Relaxed point defects in TiNb2B6 (R-3m)

Each is one defect in a periodic cell, named by the atoms that it adds and removes. Nearby atoms may have rearranged, and its site needn't be the most stable one. Unless it was free, the lattice is the bulk crystal's, which may come from another functional.

One interstitial H atom (B48HNb16Ti8), relaxed in r2SCAN with the lattice free:
73
Lattice="-5.3421 3.0838 6.5866 -5.3424 -3.0838 -6.5869 0.0001 -6.1686 6.5872" pbc="T T T"
Nb -5.347 -3.084 -3.295
B -4.454 -4.638 -1.653
B -3.558 -3.084 -1.655
B -4.454 -1.531 -1.653
B -6.242 -4.636 -1.649
B -7.134 -3.084 -1.649
B -6.241 -1.533 -1.65
Nb -5.348 -6.172 -0.004
Ti -2.701 -4.669 -0.006
Nb -5.345 -3.085 -0.002
Nb -8.014 -1.543 -0.006
Nb -2.695 -1.511 -0.011
H -1.816 -3.137 0.275
B -6.242 -7.718 1.643
B -4.452 -7.72 1.644
B -7.137 -6.17 1.643
B -3.559 -6.174 1.648
B -6.244 -4.621 1.644
B -4.459 -4.621 1.647
B -8.908 -3.096 1.647
B -7.122 -3.095 1.644
B -9.802 -1.541 1.647
B -6.229 -1.542 1.643
B -4.472 -1.539 1.647
B -8.912 0.008 1.642
B -7.122 0.007 1.64
B -3.571 0.012 1.647
B -1.778 0.013 1.646
B -3.599 -3.092 1.679
B -1.776 -3.095 1.689
B -0.875 -1.528 1.665
Ti -2.679 -7.71 3.287
Nb -5.35 -6.171 3.294
Nb -8.015 -4.63 3.29
Nb -2.677 -4.63 3.287
Ti -5.348 -3.085 3.291
Nb -8.017 -1.546 3.287
Nb -2.677 -1.538 3.293
Nb -5.343 0 3.285
B -8.912 -6.18 4.938
B -7.122 -6.178 4.939
B -3.573 -6.174 4.935
B -1.78 -6.176 4.934
B -9.809 -4.63 4.937
B -6.228 -4.628 4.938
B -4.468 -4.625 4.936
B -0.885 -4.628 4.938
B -8.916 -3.081 4.932
B -7.123 -3.08 4.935
B -3.571 -3.077 4.938
B -1.78 -3.077 4.937
B -6.242 -1.553 4.932
B -4.449 -1.554 4.934
B -7.138 0.003 4.879
B -3.551 -0.002 4.935
B -6.241 1.548 4.935
B -4.448 1.549 4.937
Ti -5.347 -6.168 6.583
Ti -0.003 -6.169 6.583
Nb -8.019 -4.629 6.584
Nb -2.676 -4.625 6.584
Nb -5.347 -3.085 6.584
Ti -2.674 -1.543 6.584
Nb -5.31 -0.004 6.584
B -6.242 -4.638 8.23
B -4.45 -4.635 8.23
B -7.137 -3.092 8.233
B -3.553 -3.088 8.23
B -4.444 -1.541 8.235
B -6.226 -1.556 8.264
Ti -2.674 -4.625 9.88
Nb -5.345 -3.087 9.879
Ti -5.34 -0.003 9.879
